Relaxed structures from a DFT study of the fcc Ir(111) / 11 atomic planes of N-terminated rock-salt TiN(111) / fcc Ir(111) junction

They can include metastable forms and reference structures, such as a clean host or a free molecule. Learned potentials proposed many of the starting structures, and made any amorphous part.

The stack (Ir155N78Ti65), relaxed in r2SCAN under constraints:
298
Lattice="10.8468 0 0 -5.4234 9.3936 0 0 0 47" pbc="T T F"
Ir 0 1.566 6.5
Ir 2.712 1.566 6.5
Ir 5.423 1.566 6.5
Ir 8.135 1.566 6.5
Ir -1.356 3.914 6.5
Ir 1.356 3.914 6.5
Ir 4.068 3.914 6.5
Ir 6.779 3.914 6.5
Ir -2.712 6.262 6.5
Ir 0 6.262 6.5
Ir 2.712 6.262 6.5
Ir 5.423 6.262 6.5
Ir -4.068 8.611 6.5
Ir -1.356 8.611 6.5
Ir 1.356 8.611 6.5
Ir 4.068 8.611 6.5
Ir 1.356 0.783 8.723
Ir 4.068 0.783 8.723
Ir 6.779 0.783 8.723
Ir 9.491 0.783 8.723
Ir 0 3.131 8.723
Ir 2.712 3.131 8.723
Ir 5.423 3.131 8.723
Ir 8.135 3.131 8.723
Ir -1.356 5.48 8.723
Ir 1.356 5.48 8.723
Ir 4.068 5.48 8.723
Ir 6.779 5.48 8.723
Ir -2.712 7.828 8.723
Ir 0 7.828 8.723
Ir 2.712 7.828 8.723
Ir 5.423 7.828 8.723
Ir 2.71 0.009 10.922
Ir 5.422 0.003 10.917
Ir -1.35 2.346 10.93
Ir 1.352 2.348 10.93
Ir 4.075 2.353 10.928
Ir 6.788 2.354 10.932
Ir -2.711 4.699 10.933
Ir -0.002 4.688 10.929
Ir 2.715 4.694 10.928
Ir 5.428 4.699 10.923
Ir 1.347 7.039 10.924
Ir 4.062 7.045 10.914
Ir -1.363 7.051 10.926
Ir 6.775 7.051 10.92
Ir 2.708 9.385 10.925
Ir 5.418 9.386 10.928
Ir 4.115 3.925 13.147
Ir 2.683 6.221 13.148
Ir 5.416 6.303 13.133
Ir 4.065 8.561 13.143
Ir 8.171 1.523 13.157
Ir -0.01 1.561 13.171
Ir 2.721 1.604 13.157
Ir 5.462 1.571 13.162
Ir -1.343 3.897 13.167
Ir 1.341 3.891 13.157
Ir 6.829 3.929 13.174
Ir -0.054 6.238 13.157
Ir -2.767 6.302 13.159
Ir -1.373 8.639 13.155
Ir 1.339 8.577 13.152
Ir -4.099 8.653 13.153
Ir 9.589 0.519 15.347
Ir 6.849 0.694 15.327
Ir 4.102 0.865 15.328
Ir 1.381 0.998 15.312
Ir 8.385 2.941 15.323
Ir 5.619 3.148 15.344
Ir 1.147 5.346 15.318
Ir -1.554 5.487 15.344
Ir 4.097 5.544 15.287
Ir 2.595 7.661 15.335
Ir -0.102 7.794 15.331
Ir -2.814 7.951 15.316
Ir 2.839 3.248 15.352
Ir 6.647 5.701 15.355
N 5.408 6.158 17.024
N 1.235 1.802 17.169
N 9.13 2.624 17.168
N 3.307 4.001 17.208
N 0.482 4.792 17.16
N -2.492 5.48 17.179
N 2.548 6.983 17.246
N -3.346 8.282 17.228
N 4.601 9.103 17.152
N 7.042 0.477 17.299
N 4.142 1.09 17.305
N 6.168 3.325 17.26
N -0.365 7.657 17.305
Ti -0.459 1.411 18.106
Ti 1.649 3.501 18.103
Ti -1.201 4.297 18.083
Ti 5.799 7.886 18.137
Ti 2.92 8.661 18.132
Ti 2.454 0.59 18.154
Ti 7.474 2.171 18.168
Ti 4.541 2.797 18.191
Ti 6.674 5.004 18.169
Ti 3.777 5.701 18.166
Ti 0.902 6.447 18.18
Ti -2.048 7.152 18.179
Ti -0.006 9.333 18.227
N 0.821 0.163 19.478
N 8.758 0.913 19.497
N 5.821 1.629 19.543
N 2.892 2.337 19.513
N -0.01 3.069 19.463
N 7.913 3.797 19.492
N 4.99 4.518 19.499
N 2.092 5.239 19.49
N -0.832 5.946 19.5
N -3.772 6.663 19.484
N 4.179 7.404 19.474
N 1.262 8.132 19.534
N -1.685 8.834 19.531
Ti 7.093 0.426 20.714
Ti 4.145 1.133 20.718
Ti 1.233 1.85 20.679
Ti 9.162 2.595 20.686
Ti 6.223 3.317 20.707
Ti 3.312 4.042 20.7
Ti 0.411 4.748 20.681
Ti -2.516 5.461 20.689
Ti 5.418 6.196 20.697
Ti 2.518 6.939 20.697
Ti -0.421 7.628 20.72
Ti -3.35 8.335 20.694
Ti 4.591 9.084 20.68
N 2.485 0.654 21.907
N -0.429 1.387 21.898
N 7.502 2.108 21.909
N 4.573 2.823 21.913
N 1.655 3.543 21.902
N -1.255 4.271 21.905
N 6.67 4.992 21.91
N 3.745 5.713 21.908
N 0.827 6.432 21.909
N -2.094 7.154 21.911
N 5.831 7.883 21.907
N 2.913 8.61 21.91
N -0.011 9.326 21.914
Ti 0.828 0.182 23.122
Ti 8.769 0.893 23.121
Ti 5.837 1.617 23.132
Ti 2.908 2.356 23.129
Ti -0.003 3.073 23.133
Ti 7.925 3.777 23.131
Ti 4.999 4.509 23.126
Ti 2.066 5.243 23.13
Ti -0.858 5.948 23.14
Ti -3.763 6.672 23.127
Ti 4.16 7.402 23.116
Ti 1.236 8.123 23.132
Ti -1.684 8.844 23.135
N 7.08 0.415 24.344
N 4.161 1.138 24.342
N 1.238 1.867 24.348
N 6.252 3.31 24.347
N 3.324 4.027 24.345
N 5.421 6.198 24.344
N 2.491 6.913 24.345
N -3.343 8.365 24.347
N 4.58 9.092 24.342
N 9.167 2.589 24.353
N 0.402 4.746 24.358
N -2.507 5.472 24.358
N -0.429 7.632 24.352
Ti 2.488 0.677 25.55
Ti 4.588 2.815 25.549
Ti 3.762 5.699 25.535
Ti 5.835 7.903 25.53
Ti 2.899 8.596 25.532
Ti -0.432 1.397 25.554
Ti 7.49 2.087 25.56
Ti 1.663 3.552 25.577
Ti -1.261 4.275 25.596
Ti 6.693 4.99 25.557
Ti 0.817 6.419 25.561
Ti -2.095 7.166 25.582
Ti -0.028 9.311 25.559
N 0.827 0.193 26.739
N 8.741 0.896 26.737
N 5.006 4.507 26.734
N -3.752 6.691 26.743
N 4.162 7.402 26.705
N 1.225 8.109 26.748
N 5.83 1.61 26.758
N 2.917 2.35 26.77
N -0.009 3.077 26.791
N 7.921 3.781 26.778
N 2.081 5.218 26.751
N -0.857 5.945 26.806
N -1.685 8.85 26.768
Ti 5.433 6.248 28.043
Ti 2.496 6.865 28.047
Ti 7.052 0.393 28.082
Ti 4.178 1.143 28.062
Ti 1.229 1.86 28.124
Ti 9.111 2.591 28.147
Ti 6.228 3.339 28.081
Ti 3.347 4.004 28.093
Ti -0.399 7.613 28.141
Ti -3.324 8.421 28.083
Ti 4.547 9.104 28.055
Ti 0.379 4.676 28.219
Ti -2.487 5.524 28.22
N 5.82 7.932 28.946
N 2.902 8.56 28.941
N -0.472 1.377 29.007
N 7.444 2.064 29.039
N 6.653 5.054 28.988
N 3.79 5.723 28.955
N 2.503 0.705 29.082
N 4.62 2.8 29.081
N 1.707 3.54 29.106
N 0.857 6.379 29.053
N -2.101 7.224 29.091
N -0.038 9.307 29.07
N -1.291 4.236 29.188
Ir 1.787 1.053 30.919
Ir 9.867 1.179 30.922
Ir 7.12 1.374 30.905
Ir 5.306 3.319 30.893
Ir 2.616 3.563 30.909
Ir 8.668 3.636 30.923
Ir 6.872 5.651 30.887
Ir 4.144 5.832 30.917
Ir 1.45 6.081 30.924
Ir -2.458 7.977 30.92
Ir 5.68 8.123 30.92
Ir 2.922 8.32 30.919
Ir 0.153 8.524 30.907
Ir 5.613 1.941 33.079
Ir 0.258 1.969 33.075
Ir 2.922 1.969 33.08
Ir 8.418 1.981 33.075
Ir -1.126 4.327 33.104
Ir 4.231 4.285 33.082
Ir 6.994 4.252 33.056
Ir 1.498 4.357 33.081
Ir -2.511 6.602 33.082
Ir 5.616 6.606 33.077
Ir 0.173 6.686 33.072
Ir 2.903 6.685 33.093
Ir -3.84 8.971 33.076
Ir -1.181 9.004 33.077
Ir 1.555 9.049 33.086
Ir 4.307 9.002 33.084
Ir 0.214 0.392 35.312
Ir 2.917 0.389 35.308
Ir 5.626 0.396 35.308
Ir 8.353 0.398 35.314
Ir -1.142 2.742 35.32
Ir 1.558 2.748 35.303
Ir 4.267 2.74 35.309
Ir 6.988 2.739 35.299
Ir -2.504 5.083 35.31
Ir 0.197 5.098 35.316
Ir 2.904 5.101 35.314
Ir 5.623 5.083 35.309
Ir -3.862 7.425 35.308
Ir -1.154 7.434 35.306
Ir 4.279 7.439 35.324
Ir 1.562 7.452 35.309
Ir 1.562 1.177 37.513
Ir 4.273 1.177 37.513
Ir 6.985 1.177 37.513
Ir 9.697 1.177 37.513
Ir 0.206 3.525 37.513
Ir 2.918 3.525 37.513
Ir 5.629 3.525 37.513
Ir 8.341 3.525 37.513
Ir -1.15 5.873 37.513
Ir 1.562 5.873 37.513
Ir 4.273 5.873 37.513
Ir 6.985 5.873 37.513
Ir -2.506 8.222 37.513
Ir 0.206 8.222 37.513
Ir 2.918 8.222 37.513
Ir 5.629 8.222 37.513
Ir 0.206 1.959 39.736
Ir 2.918 1.959 39.736
Ir 5.629 1.959 39.736
Ir 8.341 1.959 39.736
Ir -1.15 4.308 39.736
Ir 1.562 4.308 39.736
Ir 4.273 4.308 39.736
Ir 6.985 4.308 39.736
Ir -2.506 6.656 39.736
Ir 0.206 6.656 39.736
Ir 2.918 6.656 39.736
Ir 5.629 6.656 39.736
Ir -3.862 9.005 39.736
Ir -1.15 9.005 39.736
Ir 1.562 9.005 39.736
Ir 4.273 9.005 39.736

The stack (Ir156N78Ti65), relaxed in r2SCAN under constraints:
299
Lattice="10.8468 0 0 -5.4234 9.3936 0 0 0 47" pbc="T T F"
Ir 0 1.566 6.5
Ir 2.712 1.566 6.5
Ir 5.423 1.566 6.5
Ir 8.135 1.566 6.5
Ir -1.356 3.914 6.5
Ir 1.356 3.914 6.5
Ir 4.068 3.914 6.5
Ir 6.779 3.914 6.5
Ir -2.712 6.262 6.5
Ir 0 6.262 6.5
Ir 2.712 6.262 6.5
Ir 5.423 6.262 6.5
Ir -4.068 8.611 6.5
Ir -1.356 8.611 6.5
Ir 1.356 8.611 6.5
Ir 4.068 8.611 6.5
Ir 1.356 0.783 8.723
Ir 4.068 0.783 8.723
Ir 6.779 0.783 8.723
Ir 9.491 0.783 8.723
Ir 0 3.131 8.723
Ir 2.712 3.131 8.723
Ir 5.423 3.131 8.723
Ir 8.135 3.131 8.723
Ir -1.356 5.48 8.723
Ir 1.356 5.48 8.723
Ir 4.068 5.48 8.723
Ir 6.779 5.48 8.723
Ir -2.712 7.828 8.723
Ir 0 7.828 8.723
Ir 2.712 7.828 8.723
Ir 5.423 7.828 8.723
Ir 2.711 0.009 10.923
Ir 5.423 0.003 10.918
Ir -1.349 2.346 10.931
Ir 1.353 2.348 10.93
Ir 4.076 2.353 10.928
Ir 6.789 2.354 10.932
Ir -2.711 4.699 10.933
Ir -0.002 4.688 10.93
Ir 2.715 4.694 10.929
Ir 5.428 4.698 10.924
Ir 1.348 7.039 10.925
Ir 4.063 7.045 10.915
Ir -1.362 7.05 10.926
Ir 6.775 7.05 10.921
Ir 2.709 9.386 10.926
Ir 5.419 9.386 10.928
Ir 4.116 3.924 13.148
Ir 2.685 6.221 13.149
Ir 5.417 6.303 13.135
Ir 4.067 8.561 13.143
Ir 8.172 1.523 13.157
Ir -0.008 1.561 13.172
Ir 2.723 1.604 13.158
Ir 5.463 1.571 13.162
Ir -1.341 3.897 13.167
Ir 1.343 3.891 13.157
Ir 6.83 3.929 13.175
Ir -0.052 6.238 13.157
Ir -2.765 6.302 13.16
Ir -1.371 8.639 13.156
Ir 1.341 8.577 13.153
Ir -4.097 8.652 13.154
Ir 9.592 0.519 15.349
Ir 6.852 0.694 15.327
Ir 4.105 0.866 15.329
Ir 1.384 0.998 15.314
Ir 8.388 2.941 15.324
Ir 5.622 3.148 15.345
Ir 1.15 5.346 15.318
Ir -1.551 5.487 15.345
Ir 4.098 5.542 15.288
Ir 2.597 7.661 15.337
Ir -0.1 7.794 15.332
Ir -2.812 7.951 15.318
Ir 2.842 3.248 15.353
Ir 6.648 5.702 15.357
N 5.412 6.159 17.027
N 1.239 1.802 17.17
N 9.133 2.624 17.17
N 3.311 4.004 17.209
N 0.485 4.793 17.162
N -2.489 5.481 17.181
N 2.551 6.985 17.248
N -3.344 8.283 17.229
N 4.604 9.104 17.154
N 7.044 0.478 17.301
N 4.145 1.092 17.307
N 6.171 3.325 17.262
N -0.363 7.658 17.306
Ti -0.455 1.412 18.107
Ti 1.652 3.501 18.104
Ti -1.199 4.297 18.084
Ti 5.802 7.887 18.141
Ti 2.923 8.663 18.134
Ti 2.458 0.589 18.158
Ti 7.477 2.172 18.172
Ti 4.543 2.798 18.192
Ti 6.675 5.006 18.171
Ti 3.779 5.704 18.171
Ti 0.905 6.449 18.181
Ti -2.046 7.152 18.183
Ti -0.003 9.333 18.229
N 0.823 0.164 19.482
N 8.76 0.914 19.501
N 5.825 1.63 19.545
N 2.896 2.339 19.514
N -0.008 3.07 19.465
N 7.915 3.797 19.495
N 4.994 4.518 19.502
N 2.096 5.24 19.492
N -0.83 5.947 19.502
N -3.768 6.664 19.487
N 4.181 7.405 19.478
N 1.265 8.134 19.536
N -1.682 8.837 19.534
Ti 7.092 0.426 20.719
Ti 4.148 1.139 20.722
Ti 1.239 1.852 20.682
Ti 9.169 2.593 20.689
Ti 6.226 3.315 20.714
Ti 3.316 4.046 20.703
Ti 0.418 4.753 20.681
Ti -2.511 5.458 20.691
Ti 5.424 6.194 20.702
Ti 2.52 6.94 20.702
Ti -0.422 7.631 20.723
Ti -3.347 8.336 20.696
Ti 4.592 9.083 20.683
N 2.487 0.653 21.911
N -0.427 1.385 21.902
N 7.505 2.11 21.916
N 4.579 2.823 21.919
N 1.658 3.54 21.904
N -1.257 4.269 21.906
N 6.67 4.994 21.916
N 3.751 5.717 21.913
N 0.831 6.435 21.91
N -2.095 7.155 21.913
N 5.833 7.885 21.911
N 2.92 8.616 21.914
N -0.006 9.329 21.921
Ti 0.829 0.184 23.132
Ti 8.765 0.901 23.134
Ti 5.842 1.616 23.148
Ti 2.917 2.352 23.131
Ti -0.008 3.076 23.127
Ti 7.914 3.784 23.142
Ti 4.996 4.505 23.134
Ti 2.07 5.234 23.122
Ti -0.853 5.949 23.131
Ti -3.763 6.676 23.135
Ti 4.162 7.404 23.125
Ti 1.252 8.122 23.133
Ti -1.674 8.847 23.137
N 1.243 1.859 24.347
N 0.407 4.746 24.347
N 2.497 6.924 24.346
N -0.431 7.641 24.348
N -3.345 8.364 24.346
N 4.584 9.091 24.35
N 7.084 0.422 24.359
N 4.166 1.143 24.355
N 9.167 2.58 24.36
N 6.256 3.309 24.365
N 3.336 4.032 24.351
N -2.513 5.468 24.358
N 5.426 6.199 24.354
Ti 1.674 3.534 25.541
Ti 3.757 5.733 25.536
Ti 0.818 6.432 25.533
Ti 2.503 0.648 25.559
Ti -0.418 1.385 25.572
Ti 7.498 2.103 25.6
Ti 4.608 2.82 25.571
Ti -1.26 4.263 25.564
Ti 6.674 4.991 25.591
Ti -2.113 7.151 25.564
Ti 5.836 7.907 25.561
Ti 2.914 8.633 25.555
Ti -0.017 9.317 25.571
N 2.919 2.338 26.749
N 2.078 5.234 26.71
N 4.168 7.413 26.74
N 1.23 8.122 26.738
N 0.835 0.184 26.78
N 8.754 0.904 26.788
N 5.843 1.616 26.801
N -0.009 3.053 26.766
N 7.907 3.779 26.813
N 5.017 4.525 26.755
N -0.856 5.943 26.752
N -3.767 6.685 26.78
N -1.681 8.842 26.77
Ti 2.458 6.927 28.045
Ti 7.014 0.4 28.142
Ti 4.143 1.177 28.096
Ti 1.259 1.843 28.09
Ti 9.164 2.53 28.149
Ti 3.353 4.088 28.05
Ti 0.414 4.701 28.078
Ti -2.483 5.451 28.148
Ti 5.444 6.251 28.094
Ti -0.47 7.609 28.079
Ti -3.332 8.384 28.091
Ti 4.566 9.063 28.093
Ti 6.29 3.359 28.241
N 4.574 2.909 29.003
N 1.717 3.555 28.966
N -1.225 4.215 29.046
N 3.734 5.773 28.955
N 0.816 6.398 28.953
N 2.861 8.583 28.987
N -0.075 9.27 29.043
N 2.535 0.657 29.121
N -0.394 1.358 29.12
N 6.667 5.056 29.121
N -2.122 7.136 29.086
N 5.844 7.94 29.091
N 7.507 2.048 29.228
Ir 3.344 1.229 30.91
Ir 0.653 1.431 30.911
Ir 8.866 1.616 30.923
Ir 4.764 3.566 30.913
Ir 2.068 3.723 30.928
Ir -0.645 3.898 30.946
Ir 6.274 5.869 30.929
Ir 3.565 6.008 30.93
Ir 0.826 6.176 30.931
Ir -1.943 6.33 30.928
Ir 5.107 8.306 30.925
Ir -0.418 8.547 30.918
Ir 2.346 8.464 30.914
Ir 6.311 1.463 30.962
Ir 4.859 2.139 33.102
Ir -0.579 2.231 33.095
Ir 2.133 2.157 33.096
Ir 7.59 2.22 33.11
Ir 3.504 4.499 33.103
Ir 6.224 4.484 33.105
Ir -1.941 4.575 33.098
Ir 0.791 4.564 33.106
Ir 4.898 6.85 33.094
Ir -3.282 6.88 33.09
Ir -0.55 6.907 33.1
Ir 2.197 6.888 33.096
Ir -4.593 9.217 33.093
Ir -1.915 9.2 33.098
Ir 0.855 9.232 33.108
Ir 3.575 9.246 33.086
Ir 2.163 0.613 35.323
Ir 4.879 0.618 35.325
Ir 7.59 0.622 35.332
Ir 10.301 0.621 35.323
Ir 0.801 2.972 35.327
Ir 3.515 2.963 35.329
Ir 6.232 2.967 35.338
Ir 8.938 2.972 35.328
Ir -0.549 5.325 35.333
Ir 2.166 5.319 35.337
Ir 4.874 5.308 35.331
Ir 7.584 5.311 35.326
Ir -1.907 7.665 35.325
Ir 0.815 7.67 35.327
Ir 3.525 7.671 35.325
Ir 6.234 7.661 35.321
Ir 0.808 1.403 37.531
Ir 3.52 1.403 37.531
Ir 6.231 1.403 37.531
Ir 8.943 1.403 37.531
Ir -0.548 3.751 37.531
Ir 2.164 3.751 37.531
Ir 4.875 3.751 37.531
Ir 7.587 3.751 37.531
Ir -1.904 6.1 37.531
Ir 0.808 6.1 37.531
Ir 3.52 6.1 37.531
Ir 6.231 6.1 37.531
Ir -3.26 8.448 37.531
Ir -0.548 8.448 37.531
Ir 2.164 8.448 37.531
Ir 4.875 8.448 37.531
Ir -0.548 2.186 39.754
Ir 2.164 2.186 39.754
Ir 4.875 2.186 39.754
Ir 7.587 2.186 39.754
Ir -1.904 4.534 39.754
Ir 0.808 4.534 39.754
Ir 3.52 4.534 39.754
Ir 6.231 4.534 39.754
Ir -3.26 6.883 39.754
Ir -0.548 6.883 39.754
Ir 2.164 6.883 39.754
Ir 4.875 6.883 39.754
Ir -4.616 9.231 39.754
Ir -1.904 9.231 39.754
Ir 0.808 9.231 39.754
Ir 3.52 9.231 39.754

The stack (Ir154N78Ti65), relaxed in r2SCAN under constraints:
297
Lattice="10.8468 0 0 -5.4234 9.3936 0 0 0 47" pbc="T T F"
Ir 1.13 2.309 6.5
Ir 3.842 2.309 6.5
Ir 6.554 2.309 6.5
Ir 9.266 2.309 6.5
Ir -0.225 4.657 6.5
Ir 2.486 4.657 6.5
Ir 5.198 4.657 6.5
Ir 7.91 4.657 6.5
Ir -1.581 7.006 6.5
Ir 1.13 7.006 6.5
Ir 3.842 7.006 6.5
Ir 6.554 7.006 6.5
Ir -2.937 9.354 6.5
Ir -0.225 9.354 6.5
Ir 2.486 9.354 6.5
Ir 5.198 9.354 6.5
Ir -0.225 1.526 8.723
Ir 2.486 1.526 8.723
Ir 5.198 1.526 8.723
Ir 7.91 1.526 8.723
Ir -1.581 3.875 8.723
Ir 1.13 3.875 8.723
Ir 3.842 3.875 8.723
Ir 6.554 3.875 8.723
Ir -2.937 6.223 8.723
Ir -0.225 6.223 8.723
Ir 2.486 6.223 8.723
Ir 5.198 6.223 8.723
Ir -4.293 8.571 8.723
Ir -1.581 8.571 8.723
Ir 1.13 8.571 8.723
Ir 3.842 8.571 8.723
Ir 1.127 0.746 10.927
Ir 3.854 0.748 10.922
Ir 6.561 0.741 10.923
Ir 9.265 0.739 10.928
Ir -0.231 3.089 10.927
Ir 2.489 3.089 10.936
Ir 5.206 3.092 10.917
Ir 7.906 3.097 10.933
Ir 1.124 5.433 10.927
Ir 3.845 5.433 10.926
Ir 6.545 5.447 10.921
Ir -1.594 5.45 10.922
Ir -2.937 7.801 10.926
Ir -0.22 7.788 10.912
Ir 2.486 7.775 10.927
Ir 5.194 7.784 10.93
Ir 2.479 0.004 13.148
Ir 5.222 4.676 13.132
Ir -1.597 7.034 13.142
Ir 1.114 2.291 13.156
Ir 3.919 2.331 13.16
Ir 6.606 2.319 13.16
Ir 9.27 2.318 13.155
Ir -0.267 4.634 13.153
Ir 2.495 4.602 13.179
Ir 7.847 4.705 13.155
Ir 1.117 6.956 13.158
Ir 3.837 6.952 13.153
Ir 6.522 7.034 13.163
Ir 2.508 9.32 13.159
Ir -0.193 9.352 13.151
Ir 5.167 9.354 13.158
Ir 8.135 1.402 15.315
Ir 5.368 1.529 15.313
Ir 2.62 1.723 15.33
Ir 0.807 3.669 15.341
Ir -1.883 3.913 15.328
Ir 4.167 3.985 15.312
Ir 2.372 6 15.348
Ir -0.355 6.181 15.318
Ir -3.049 6.431 15.311
Ir 3.889 8.326 15.315
Ir 1.18 8.472 15.315
Ir -1.577 8.669 15.316
Ir -4.346 8.874 15.328
N 5.054 4.587 17.049
N 8.052 3.89 17.129
N 4.244 7.574 17.146
N 0.883 0.264 17.166
N 8.848 1.056 17.155
N 5.873 1.728 17.229
N 2.942 2.415 17.197
N 0.117 3.151 17.154
N 2.151 5.405 17.248
N -3.646 6.73 17.182
N -0.712 6.073 17.28
N 1.318 8.282 17.29
N -1.6 8.91 17.294
Ti 6.725 5.027 18.019
Ti 3.858 5.874 18.018
Ti 7.573 2.21 18.111
Ti 4.609 2.942 18.09
Ti -1.156 4.354 18.147
Ti 5.947 7.964 18.096
Ti 5.469 0.061 18.182
Ti 2.552 0.744 18.154
Ti -0.322 1.493 18.174
Ti 1.725 3.689 18.155
Ti 0.93 6.598 18.193
Ti -2.006 7.215 18.19
Ti 3.021 8.771 18.154
N 6.335 3.428 19.447
N 5.487 6.296 19.433
N 7.172 0.544 19.498
N 4.237 1.247 19.5
N 1.327 1.961 19.479
N 9.261 2.701 19.468
N 3.419 4.132 19.459
N 0.503 4.857 19.503
N -2.423 5.569 19.486
N 2.593 7.041 19.495
N -0.341 7.753 19.532
N -3.277 8.46 19.49
N 4.659 9.201 19.47
Ti 5.081 4.627 20.643
Ti 0.894 0.269 20.681
Ti 8.833 1.031 20.687
Ti 5.911 1.748 20.684
Ti 2.985 2.438 20.677
Ti 0.086 3.166 20.69
Ti 8.007 3.905 20.661
Ti 2.188 5.342 20.682
Ti -0.74 6.048 20.703
Ti -3.683 6.77 20.676
Ti 4.251 7.518 20.658
Ti 1.333 8.251 20.707
Ti -1.603 8.945 20.707
N 5.501 0.05 21.895
N 2.578 0.766 21.895
N -0.342 1.488 21.897
N 7.583 2.218 21.891
N 4.667 2.942 21.884
N 1.75 3.661 21.892
N -1.181 4.378 21.895
N 6.745 5.096 21.884
N 3.838 5.824 21.882
N 0.917 6.549 21.895
N -2.014 7.263 21.895
N 5.915 7.98 21.887
N 3.002 8.716 21.891
Ti 7.173 0.531 23.117
Ti 4.263 1.247 23.114
Ti 1.333 1.968 23.106
Ti 9.254 2.705 23.111
Ti 6.346 3.423 23.115
Ti 3.425 4.125 23.107
Ti 0.494 4.861 23.112
Ti -2.437 5.597 23.117
Ti 5.489 6.299 23.108
Ti 2.581 7.018 23.112
Ti -0.345 7.755 23.118
Ti -3.276 8.475 23.11
Ti 4.662 9.192 23.107
N 0.91 0.279 24.329
N 8.832 1.006 24.332
N 5.92 1.742 24.337
N 3.002 2.459 24.328
N 0.07 3.173 24.329
N 7.996 3.899 24.342
N 5.089 4.626 24.34
N 2.169 5.345 24.329
N -0.762 6.061 24.332
N -3.679 6.781 24.34
N 4.252 7.504 24.333
N 1.33 8.234 24.327
N -1.59 8.957 24.329
Ti 5.517 0.059 25.543
Ti 2.591 0.777 25.517
Ti -0.345 1.471 25.517
Ti 4.671 2.952 25.547
Ti 1.728 3.674 25.521
Ti -1.2 4.38 25.542
Ti 0.901 6.556 25.534
Ti -1.997 7.284 25.547
Ti 5.924 7.974 25.54
Ti 3.001 8.691 25.537
Ti 7.584 2.204 25.566
Ti 6.753 5.095 25.581
Ti 3.828 5.817 25.563
N 4.265 1.262 26.734
N 1.329 1.969 26.692
N 9.242 2.681 26.729
N 3.41 4.153 26.738
N 0.484 4.865 26.721
N -0.339 7.761 26.745
N -3.25 8.475 26.723
N 4.663 9.178 26.725
N 7.176 0.521 26.754
N 6.347 3.426 26.791
N -2.432 5.591 26.765
N 5.499 6.294 26.777
N 2.573 7.021 26.756
Ti 0.941 0.267 28.042
Ti 2.993 2.506 28.034
Ti 0.057 3.124 28.031
Ti 8.813 0.95 28.07
Ti 5.887 1.758 28.128
Ti 2.144 5.368 28.077
Ti -0.738 6.032 28.069
Ti -3.622 6.78 28.134
Ti 4.261 7.512 28.112
Ti 1.309 8.229 28.05
Ti -1.564 8.978 28.069
Ti 7.976 3.848 28.207
Ti 5.109 4.695 28.204
N 2.587 0.812 28.929
N -0.33 1.44 28.934
N 1.7 3.649 28.944
N 4.633 2.992 29.042
N -1.164 4.317 28.976
N -1.954 7.307 29.027
N 5.962 7.994 28.995
N 5.528 0.065 29.058
N 7.59 2.148 29.078
N 3.782 5.831 29.094
N 0.871 6.571 29.07
N 2.987 8.666 29.069
N 6.781 5.135 29.175
Ir 5.335 0.847 30.895
Ir 2.566 1.052 30.908
Ir -0.192 1.249 30.909
Ir 7.946 1.396 30.909
Ir 4.037 3.29 30.912
Ir 1.344 3.54 30.905
Ir -1.384 3.721 30.875
Ir -3.179 5.736 30.912
Ir 2.872 5.808 30.896
Ir 0.181 6.052 30.883
Ir -1.632 7.998 30.894
Ir -4.379 8.193 30.911
Ir 3.7 8.32 30.908
Ir -1.507 5.119 33.044
Ir 3.932 0.323 33.075
Ir 1.181 0.369 33.072
Ir 6.668 0.367 33.065
Ir 9.327 0.401 33.064
Ir 2.585 2.687 33.081
Ir 5.313 2.687 33.06
Ir -0.129 2.765 33.066
Ir 7.998 2.77 33.07
Ir 3.988 5.016 33.068
Ir 6.613 5.045 33.091
Ir 1.255 5.087 33.071
Ir -2.931 7.39 33.063
Ir -0.125 7.43 33.067
Ir 2.565 7.403 33.069
Ir 5.23 7.403 33.063
Ir 1.207 1.933 35.31
Ir 3.924 1.921 35.296
Ir 6.64 1.938 35.293
Ir 9.348 1.947 35.295
Ir -0.137 4.289 35.296
Ir 2.582 4.271 35.301
Ir 5.289 4.274 35.302
Ir 7.989 4.288 35.296
Ir -1.501 6.632 35.286
Ir 1.219 6.632 35.296
Ir 3.928 6.624 35.29
Ir 6.628 6.63 35.306
Ir -2.867 8.974 35.301
Ir -0.14 8.976 35.295
Ir 2.568 8.983 35.294
Ir 5.273 8.98 35.299
Ir -0.144 1.15 37.499
Ir 2.568 1.15 37.499
Ir 5.279 1.15 37.499
Ir 7.991 1.15 37.499
Ir -1.5 3.499 37.499
Ir 1.212 3.499 37.499
Ir 3.923 3.499 37.499
Ir 6.635 3.499 37.499
Ir -2.856 5.847 37.499
Ir -0.144 5.847 37.499
Ir 2.568 5.847 37.499
Ir 5.279 5.847 37.499
Ir -4.212 8.196 37.499
Ir -1.5 8.196 37.499
Ir 1.212 8.196 37.499
Ir 3.923 8.196 37.499
Ir 1.212 0.367 39.722
Ir 3.923 0.367 39.722
Ir 6.635 0.367 39.722
Ir 9.347 0.367 39.722
Ir -0.144 2.716 39.722
Ir 2.568 2.716 39.722
Ir 5.279 2.716 39.722
Ir 7.991 2.716 39.722
Ir -1.5 5.064 39.722
Ir 1.212 5.064 39.722
Ir 3.923 5.064 39.722
Ir 6.635 5.064 39.722
Ir -2.856 7.413 39.722
Ir -0.144 7.413 39.722
Ir 2.568 7.413 39.722
Ir 5.279 7.413 39.722
